Relaxed structures: R3c BaB2O4(11-20) on Fm-3m SrCl2(110)

2 cells of BaB2O4(11-20) on 5 of SrCl2(110), with [0001] along [1-11]; the film is strained by −1.8% and −3.1% in the plane and +1.6% along its normal. The learned potential PET-MAD placed the film on the substrate, for up to three pairs of terminations. DFT then relaxed up to 6 Å on each side of the interface, with the rest of the substrate held and the rest of the film rigid, and the same atoms of each slab alone.

The interface (72 B, 36 Ba, 80 Cl, 144 O and 40 Sr atoms), relaxed in r2SCAN+rVV10:
372
Lattice="-9.846 6.9622 0 -4.923 -13.9243 0 0 0 51.2" pbc="T T F"
Cl -4.925 -12.133 6.884
Cl -9.848 -8.746 6.889
Cl -4.925 -8.746 6.889
Cl -9.848 -5.171 6.884
Cl -4.925 -5.171 6.884
Cl -9.848 -1.784 6.889
Cl -4.925 -1.784 6.889
Cl -9.848 1.791 6.884
Cl -4.925 1.791 6.884
Cl -9.848 5.178 6.889
Sr -7.389 -10.441 7.198
Sr -12.312 -3.479 7.198
Sr -7.389 -3.479 7.198
Sr -2.466 -3.479 7.198
Sr -7.389 3.483 7.198
Sr -4.922 -13.922 9.308
Sr -9.845 -6.959 9.308
Sr -4.922 -6.959 9.308
Sr -9.845 0.003 9.308
Sr -4.922 0.003 9.308
Cl -12.306 -8.678 9.465
Cl -7.383 -8.678 9.465
Cl -12.307 -5.243 9.462
Cl -7.384 -5.243 9.462
Cl -2.461 -5.243 9.462
Cl -12.306 -1.715 9.465
Cl -7.383 -1.715 9.465
Cl -2.46 -1.715 9.465
Cl -7.384 1.719 9.462
Cl -2.461 1.719 9.462
Cl -4.923 -12.184 11.888
Sr -7.385 -10.443 11.888
Cl -9.846 -8.703 11.888
Cl -4.923 -8.703 11.888
Cl -9.846 -5.222 11.888
Cl -4.923 -5.222 11.888
Sr -12.307 -3.481 11.888
Sr -7.385 -3.481 11.888
Sr -2.462 -3.481 11.888
Cl -9.846 -1.741 11.888
Cl -4.923 -1.741 11.888
Cl -9.846 1.74 11.888
Cl -4.923 1.74 11.888
Sr -7.384 3.481 11.888
Cl -9.846 5.222 11.888
Cl -7.385 -8.703 14.35
Sr -9.846 -6.962 14.35
Sr -4.923 -6.962 14.35
Cl -12.308 -5.222 14.35
Cl -7.385 -5.222 14.35
Cl -2.462 -5.222 14.35
Cl -12.308 -1.741 14.35
Cl -7.385 -1.741 14.35
Cl -2.462 -1.741 14.35
Sr -9.846 0 14.35
Sr -4.923 0 14.35
Sr 0 0 14.35
Cl -7.385 1.74 14.35
Cl -2.462 1.74 14.35
Cl -7.385 5.222 14.35
Cl -4.923 -12.184 16.811
Sr -7.385 -10.443 16.811
Cl -9.846 -8.703 16.811
Cl -4.923 -8.703 16.811
Cl -9.846 -5.222 16.811
Cl -4.923 -5.222 16.811
Sr -12.307 -3.481 16.811
Sr -7.385 -3.481 16.811
Sr -2.462 -3.481 16.811
Cl -9.846 -1.741 16.811
Cl -4.923 -1.741 16.811
Cl -9.846 1.74 16.811
Cl -4.923 1.74 16.811
Sr -7.384 3.481 16.811
Cl -9.846 5.222 16.811
Cl -7.385 -8.703 19.273
Sr -9.846 -6.962 19.273
Sr -4.923 -6.962 19.273
Cl -12.308 -5.222 19.273
Cl -7.385 -5.222 19.273
Cl -2.462 -5.222 19.273
Cl -12.308 -1.741 19.273
Cl -7.385 -1.741 19.273
Cl -2.462 -1.741 19.273
Sr -9.846 0 19.273
Sr -4.923 0 19.273
Sr 0 0 19.273
Cl -7.385 1.74 19.273
Cl -2.462 1.74 19.273
Cl -7.385 5.222 19.273
Cl -9.807 -1.862 21.491
Cl -9.912 -8.705 21.649
Cl -9.993 1.836 21.626
Cl -9.881 5.1 21.611
Cl -4.963 -12.277 21.724
Cl -4.835 -5.337 21.706
Sr -12.293 -3.639 21.729
Sr -7.254 -3.519 21.71
Sr -2.631 -3.401 21.715
Sr -7.354 -10.259 21.751
Cl -4.813 -8.766 21.821
Cl -5.037 -1.702 21.767
Cl -4.639 1.786 21.933
Sr -7.283 3.436 21.858
Cl -9.668 -5.131 22.245
Sr -10.126 -0.099 23.628
Cl -7.394 1.035 23.774
Sr -9.929 6.598 23.983
Cl -7.523 -8.536 24.149
Cl -12.435 -5.685 24.248
Cl -12.028 -2.179 24.195
Cl -2.699 -1.55 24.192
Sr -4.963 -7.15 24.437
Cl -6.527 -4.562 24.386
Cl -2.541 -5.313 24.487
Cl -7.812 4.758 24.465
Cl -6.589 -11.848 24.651
Sr -4.348 0.973 24.739
Cl -8.42 -1.993 24.782
Sr -9.444 -4.607 25.257
O -5.553 2.367 26.191
O -4.093 -8.467 26.401
Ba -4.147 -11.082 26.465
O -6.178 -6.758 26.483
Ba -4.675 -2.967 26.526
Ba -11.528 -7.404 26.833
O -4.686 -0.386 26.836
Ba -7.426 0.145 26.803
O -8.706 2.549 26.826
O -11.319 -4.552 26.943
Ba -7.54 -8.894 27.204
O -9.097 -6.488 27.186
O -2.224 -2.838 27.323
Ba -11.103 1.752 27.362
O -8.198 -4.316 27.529
O -0.708 -0.992 27.489
B -5.596 2.674 27.452
B -3.622 -8.3 27.609
O -10.487 -2.421 27.57
O -3.064 1.185 27.572
B -5.815 -6.405 27.68
O -13.752 -6.332 27.781
B -4.006 0.192 27.828
B -10.984 -3.685 27.888
O -6.924 -2.29 27.904
B -8.55 3.26 27.91
O -9.863 -10.146 28.023
B -8.643 -5.561 28.02
O -5.217 -5.176 27.978
B -1.589 -1.936 28.038
O -2.969 -7.154 28.084
O -7.792 4.441 28.086
O -6.396 -11.107 28.326
B -7.611 -3.322 28.343
O -9.547 -0.318 28.258
B -9.73 6.755 28.282
O -6.28 1.863 28.401
B -10.101 -1.49 28.525
B -7.232 -12.103 28.567
O -3.751 -9.345 28.559
O -6.059 -7.268 28.784
O -9.264 2.854 29.077
O -4.221 -0.138 29.173
B -5.002 -4.715 29.286
O -11.117 -4.008 29.252
B -7.453 4.977 29.349
B -9.571 -10.099 29.395
O -8.582 -5.719 29.411
O -1.728 -1.911 29.444
O -11.627 -7.865 29.474
B -2.729 -6.921 29.456
O -4.451 -3.54 29.482
O -7.767 -3.51 29.739
O -9.838 6.629 29.688
O -8.674 -9.228 29.815
B -6.163 1.914 29.788
B -3.831 -9.049 29.918
O -10.358 -1.839 29.872
O -11.804 1.033 29.856
O -2.545 1.381 29.904
B -6.024 -6.842 30.119
O -3.362 -7.795 30.33
O -5.431 -5.564 30.315
B -8.243 -4.686 30.316
B -10.907 -3.062 30.28
B -0.913 -1.186 30.316
B -3.544 0.459 30.268
O -5.265 2.902 30.253
B -8.949 3.297 30.351
O -7.944 4.273 30.448
Ba -13.145 -5.344 30.638
O -6.813 1.102 30.608
Ba -5.854 -1.662 30.684
O -4.271 -9.895 30.822
O -6.504 -7.522 31.138
Ba -9.341 0.278 31.204
Ba -6.737 -10.232 31.289
Ba -9.682 -7.341 31.286
Ba -2.448 -3.795 31.3
O -9.547 2.845 31.434
O -11.262 -3.326 31.515
O -3.878 0.156 31.515
O -8.366 -4.862 31.626
O -0.982 -1.381 31.626
O -12.058 -6.605 32.598
O -4.674 -3.124 32.598
O -5.111 -12.029 32.708
O -7.573 -1.586 32.708
Ba -6.078 -5.525 32.947
Ba -8.54 4.918 32.947
Ba -3.133 -8.356 32.985
Ba -5.595 2.087 32.985
O -10.479 -9.225 33.156
O -3.094 -5.744 33.156
O -8.005 -11.405 33.497
Ba -9.477 -3.45 33.534
O -10.466 -0.962 33.497
Ba -2.093 0.031 33.534
B -4.802 -11.684 33.941
O -6.886 -9.391 33.927
B -11.979 -6.348 33.89
B -4.594 -2.867 33.89
B -7.264 -1.241 33.941
O -9.348 1.052 33.927
O -9.224 -7.409 33.982
O -1.84 -3.928 33.982
B -9.982 -8.582 34.194
B -2.597 -5.101 34.194
O -4.073 -10.533 34.265
O -6.534 -0.089 34.265
B -7.54 -10.545 34.379
O -5.437 -7.552 34.357
O -11.34 -5.231 34.427
O -3.956 -1.75 34.427
B -10.002 -0.101 34.379
O -7.899 2.891 34.357
B -6.224 -8.512 34.783
O -12.533 -7.239 34.829
O -8.058 -5.495 34.804
O -5.148 -3.758 34.829
B -8.686 1.931 34.783
O -10.519 4.948 34.804
B -8.723 -6.609 35.011
B -1.338 -3.128 35.011
O -5.23 -12.447 35.056
O -7.692 -2.004 35.056
O -10.151 -8.967 35.535
O -2.767 -5.486 35.535
B -3.799 -10.09 35.579
B -6.26 0.353 35.579
O -7.608 -10.722 35.764
B -11.147 -5.03 35.81
O -12.981 -2.014 35.787
B -3.762 -1.549 35.81
O -10.07 -0.279 35.764
O -5.596 1.467 35.787
O -6.418 -8.711 36.167
B -12.465 -7.066 36.215
O -10.361 -4.068 36.234
B -5.08 -3.585 36.215
O -2.976 -0.587 36.234
O -8.88 1.733 36.167
O -8.998 -7.049 36.326
O -1.614 -3.568 36.326
B -5.06 -12.064 36.398
B -7.522 -1.62 36.398
O -4.302 -10.891 36.608
B -9.725 -8.202 36.65
B -2.34 -4.721 36.65
O -6.763 -0.448 36.608
B -7.057 -9.828 36.702
O -11.809 -5.912 36.664
O -4.425 -2.431 36.664
B -9.518 0.615 36.702
O -12.926 -7.926 37.098
Ba -4.55 -6.931 37.058
O -5.541 -4.445 37.098
Ba -7.012 3.512 37.058
O -5.555 -12.706 37.437
O -8.017 -2.262 37.437
Ba -8.055 -4.875 37.605
Ba -10.999 -2.044 37.643
Ba -0.67 -1.394 37.605
Ba -3.615 1.437 37.643
O -10.032 -8.547 37.883
O -2.647 -5.066 37.883
O -7.136 -10.084 37.994
O -9.597 0.359 37.994
O -3.443 -8.345 38.966
O -5.905 2.098 38.966
O -6.342 -6.808 39.076
O -8.804 3.636 39.076
Ba -4.809 -10.832 39.297
Ba -11.71 -6.731 39.347
O -11.842 -4.092 39.288
Ba -4.325 -3.25 39.347
O -4.457 -0.611 39.288
Ba -7.27 -0.389 39.297
O -9.231 -6.171 39.827
O -1.846 -2.69 39.827
Ba -8.259 -8.736 39.929
Ba -10.721 1.707 39.929
O -10.558 -2.357 40.239
O -3.173 1.124 40.239
B -3.313 -8.192 40.279
B -5.959 -6.562 40.316
O -8.082 -4.165 40.305
B -11.25 -3.58 40.346
O -0.698 -0.684 40.305
B -3.866 -0.099 40.346
B -5.774 2.251 40.279
B -8.42 3.881 40.316
B -8.685 -5.369 40.722
O -5.255 -5.412 40.714
B -1.3 -1.888 40.722
O -7.717 5.031 40.714
O -13.885 -5.911 40.753
O -6.5 -2.429 40.753
O -2.721 -7.087 40.904
O -5.182 3.356 40.904
O -6.829 -11.012 41.142
O -9.29 -0.569 41.142
O -3.774 -9.19 41.154
B -14.668 -6.891 41.164
B -7.283 -3.41 41.164
O -6.236 1.253 41.154
B -9.903 -1.733 41.293
B -2.518 1.748 41.293
O -6.296 -7.447 41.359
O -8.757 2.996 41.359
O -11.223 -4.176 41.601
O -3.838 -0.695 41.601
B -12.218 -8.651 42.052
O -8.596 -5.669 42.076
B -4.833 -5.17 42.052
O -1.212 -2.188 42.076
O -11.511 -7.559 42.327
O -4.127 -4.078 42.327
B -12.282 -0.098 42.296
B -4.897 3.383 42.296
O -7.324 -3.725 42.527
O -9.956 -2.374 42.544
O -2.571 1.107 42.544
O -9.786 6.718 42.527
B -3.643 -9.165 42.561
B -6.104 1.278 42.561
B -6.097 -7.158 42.742
B -8.558 3.285 42.742
O -9.049 -9.57 42.768
B -10.606 -3.611 42.768
B -3.221 -0.13 42.768
O -11.511 0.873 42.768
O -5.228 -6.098 43.005
O -7.69 4.345 43.005
O -2.909 -8.104 43.077
B -7.949 -4.854 43.078
B -0.564 -1.373 43.078
O -5.371 2.339 43.077
O -4.185 -10.132 43.283
Ba -12.877 -5.491 43.297
Ba -5.493 -2.01 43.297
O -6.646 0.311 43.283
O -6.721 -7.89 43.646
O -9.182 2.553 43.646
Ba -6.704 -10.387 43.654
Ba -9.166 0.056 43.654
O -10.729 -4.245 43.896
O -3.345 -0.764 43.896
Ba -9.353 -7.275 43.962
Ba -1.968 -3.794 43.962
O -7.936 -5.211 44.315
O -10.397 5.233 44.315

The strained slab of R3c BaB2O4(11-20) alone (72 B, 36 Ba and 144 O atoms), relaxed in r2SCAN+rVV10:
252
Lattice="-9.846 6.9622 0 -4.923 -13.9243 0 0 0 32" pbc="T T F"
O -5.624 2.171 6.939
O -12.912 -1.962 6.997
Ba -4.197 -11.124 7.318
O -5.683 -7.391 7.325
Ba -7.109 0.046 7.391
O -8.541 2.567 7.434
Ba -4.514 -3.156 7.591
O -4.505 -0.65 7.62
Ba -11.332 -7.178 7.729
O -11.447 -4.625 7.724
O -8.851 -6.719 8.034
O -2.006 -3.057 8.049
Ba -10.809 1.52 8.014
Ba -7.561 -8.983 8.053
B -3.09 -8.549 8.234
O -0.509 -1.197 8.234
B -5.578 2.484 8.184
O -7.784 -4.559 8.255
O -10.173 -2.644 8.3
O -2.852 0.978 8.293
B -5.519 -6.848 8.49
O -13.706 -6.383 8.526
B -3.837 0.022 8.542
B -8.393 3.245 8.545
B -10.897 -3.799 8.602
O -6.803 -2.397 8.582
O -9.776 -10.374 8.762
B -8.403 -5.701 8.758
O -4.904 -5.601 8.762
B -1.398 -2.123 8.768
O -12.392 -0.408 8.77
O -7.633 4.422 8.754
O -9.271 -0.498 8.942
O -6.335 -11.185 9.023
B -7.454 -3.459 9.044
B -9.654 6.664 9.016
O -3.659 -9.4 9.249
B -9.87 -1.653 9.225
O -6.279 1.697 9.176
B -7.151 -12.205 9.288
O -6.025 -7.526 9.653
O -9.115 2.801 9.697
O -4.117 -0.223 9.913
B -4.929 -4.986 10.021
O -11.054 -4.079 9.992
B -7.373 4.963 10.031
B -9.549 -10.251 10.134
B -2.518 -7.018 10.127
O -11.557 -7.871 10.193
O -8.53 -5.754 10.163
O -4.451 -3.759 10.171
O -1.607 -2.049 10.164
O -7.728 -3.54 10.437
O -9.841 6.625 10.417
O -8.673 -9.35 10.55
O -11.645 0.983 10.527
B -3.781 -9.047 10.589
O -10.273 -1.907 10.569
O -2.53 1.386 10.637
B -6.154 1.783 10.554
B -6.091 -6.984 10.931
O -3.274 -7.8 10.991
B -8.196 -4.712 11.041
B -10.841 -3.118 10.999
B -0.861 -1.245 11.04
B -3.495 0.423 10.997
O -5.289 2.806 11.009
B -8.887 3.269 10.986
O -5.503 -5.699 11.068
O -7.935 4.295 11.115
Ba -13.112 -5.333 11.383
Ba -5.812 -1.721 11.41
O -6.774 0.978 11.404
O -4.267 -9.858 11.508
Ba -9.278 0.213 11.921
Ba -6.705 -10.271 12.033
O -6.641 -7.575 11.971
Ba -9.605 -7.384 12.018
Ba -2.387 -3.874 12.013
O -9.504 2.807 12.054
O -11.224 -3.352 12.242
O -3.839 0.129 12.242
O -8.328 -4.889 12.352
O -0.944 -1.407 12.352
O -12.02 -6.631 13.324
O -4.636 -3.15 13.324
O -5.073 -12.056 13.434
O -7.535 -1.612 13.434
Ba -3.095 -8.382 13.711
Ba -6.04 -5.552 13.674
Ba -5.556 2.061 13.711
Ba -8.502 4.892 13.674
O -10.44 -9.251 13.883
O -3.056 -5.77 13.883
O -7.966 -11.431 14.223
O -10.428 -0.988 14.223
Ba -9.439 -3.476 14.26
Ba -2.054 0.005 14.26
B -11.94 -6.374 14.616
B -4.556 -2.893 14.616
B -4.764 -11.71 14.667
O -6.848 -9.417 14.653
O -9.186 -7.436 14.708
O -1.801 -3.955 14.708
B -7.225 -1.267 14.667
O -9.31 1.026 14.653
B -9.943 -8.608 14.92
B -2.559 -5.127 14.92
O -4.035 -10.559 14.991
O -6.496 -0.116 14.991
B -7.502 -10.571 15.105
O -5.399 -7.579 15.083
B -9.963 -0.128 15.105
O -7.86 2.864 15.083
O -11.302 -5.258 15.153
O -3.918 -1.777 15.153
B -6.186 -8.539 15.51
O -8.02 -5.522 15.53
B -8.647 1.904 15.51
O -10.481 4.921 15.53
O -12.495 -7.266 15.555
O -5.11 -3.785 15.555
B -8.685 -6.636 15.738
B -1.3 -3.155 15.738
O -5.192 -12.474 15.782
O -7.654 -2.031 15.782
B -3.76 -10.117 16.305
O -10.113 -8.994 16.261
O -2.728 -5.512 16.261
B -6.222 0.326 16.305
O -7.57 -10.748 16.49
B -11.108 -5.057 16.536
O -12.942 -2.04 16.513
B -3.724 -1.576 16.536
O -10.031 -0.305 16.49
O -5.558 1.441 16.513
O -6.38 -8.737 16.893
B -12.427 -7.092 16.941
B -5.042 -3.611 16.941
O -8.842 1.706 16.893
O -10.322 -4.094 16.96
O -2.938 -0.613 16.96
B -5.022 -12.09 17.124
O -8.96 -7.076 17.052
O -1.575 -3.595 17.052
B -7.483 -1.647 17.124
O -4.263 -10.917 17.334
O -6.725 -0.474 17.334
B -7.018 -9.854 17.428
B -9.686 -8.228 17.376
O -11.771 -5.938 17.39
B -2.302 -4.747 17.376
O -4.386 -2.457 17.39
B -9.48 0.589 17.428
O -12.887 -7.952 17.824
Ba -4.512 -6.957 17.784
O -5.503 -4.471 17.824
Ba -6.973 3.486 17.784
O -5.517 -12.732 18.163
O -7.978 -2.289 18.163
Ba -8.017 -4.901 18.332
Ba -0.632 -1.42 18.332
Ba -10.961 -2.07 18.369
Ba -3.576 1.411 18.369
O -9.993 -8.574 18.609
O -2.609 -5.093 18.609
O -7.097 -10.11 18.72
O -9.559 0.333 18.72
O -3.405 -8.372 19.692
O -5.866 2.071 19.692
O -6.304 -6.834 19.802
O -8.765 3.609 19.802
Ba -4.77 -10.858 20.023
O -11.803 -4.118 20.015
O -4.419 -0.637 20.015
Ba -7.232 -0.415 20.023
Ba -11.671 -6.757 20.073
Ba -4.287 -3.276 20.073
O -9.193 -6.197 20.553
O -1.808 -2.716 20.553
Ba -8.221 -8.763 20.656
Ba -10.683 1.681 20.656
B -3.274 -8.219 21.005
B -5.921 -6.588 21.042
O -8.044 -4.192 21.032
O -10.519 -2.383 20.965
O -0.66 -0.711 21.032
O -3.135 1.098 20.965
B -5.736 2.225 21.005
B -8.382 3.855 21.042
B -11.212 -3.606 21.072
B -3.827 -0.125 21.072
B -8.647 -5.395 21.448
O -5.217 -5.439 21.44
B -1.262 -1.914 21.448
O -7.678 5.005 21.44
O -13.847 -5.937 21.479
O -6.462 -2.456 21.479
O -2.683 -7.113 21.631
O -5.144 3.33 21.631
O -6.79 -11.038 21.869
O -3.736 -9.216 21.881
B -14.629 -6.917 21.89
B -7.245 -3.436 21.89
O -9.252 -0.595 21.869
O -6.197 1.227 21.881
B -9.865 -1.759 22.019
B -2.48 1.722 22.019
O -6.257 -7.474 22.085
O -8.719 2.97 22.085
O -11.184 -4.202 22.327
O -3.8 -0.721 22.327
B -12.179 -8.677 22.779
O -8.558 -5.695 22.802
B -4.795 -5.196 22.779
O -1.173 -2.214 22.802
B -12.243 -0.124 23.022
B -4.859 3.357 23.022
O -11.473 -7.586 23.054
O -4.089 -4.105 23.054
B -3.604 -9.191 23.287
O -7.286 -3.751 23.253
O -9.917 -2.4 23.27
O -2.533 1.081 23.27
B -6.066 1.252 23.287
O -9.747 6.692 23.253
O -9.011 -9.596 23.494
B -6.058 -7.185 23.468
B -10.567 -3.637 23.494
B -3.183 -0.156 23.494
O -11.472 0.847 23.494
B -8.52 3.259 23.468
O -5.19 -6.124 23.732
O -7.651 4.319 23.732
B -7.91 -4.881 23.804
B -0.526 -1.4 23.804
O -12.717 -1.168 23.803
O -5.332 2.313 23.803
O -4.146 -10.159 24.009
Ba -12.839 -5.517 24.023
Ba -5.455 -2.036 24.023
O -6.608 0.284 24.009
Ba -6.666 -10.413 24.38
O -6.683 -7.917 24.372
Ba -9.127 0.03 24.38
O -9.144 2.526 24.372
O -10.691 -4.271 24.622
O -3.306 -0.79 24.622
Ba -9.314 -7.301 24.688
Ba -1.93 -3.82 24.688
O -7.898 -5.237 25.041
O -10.359 5.206 25.041
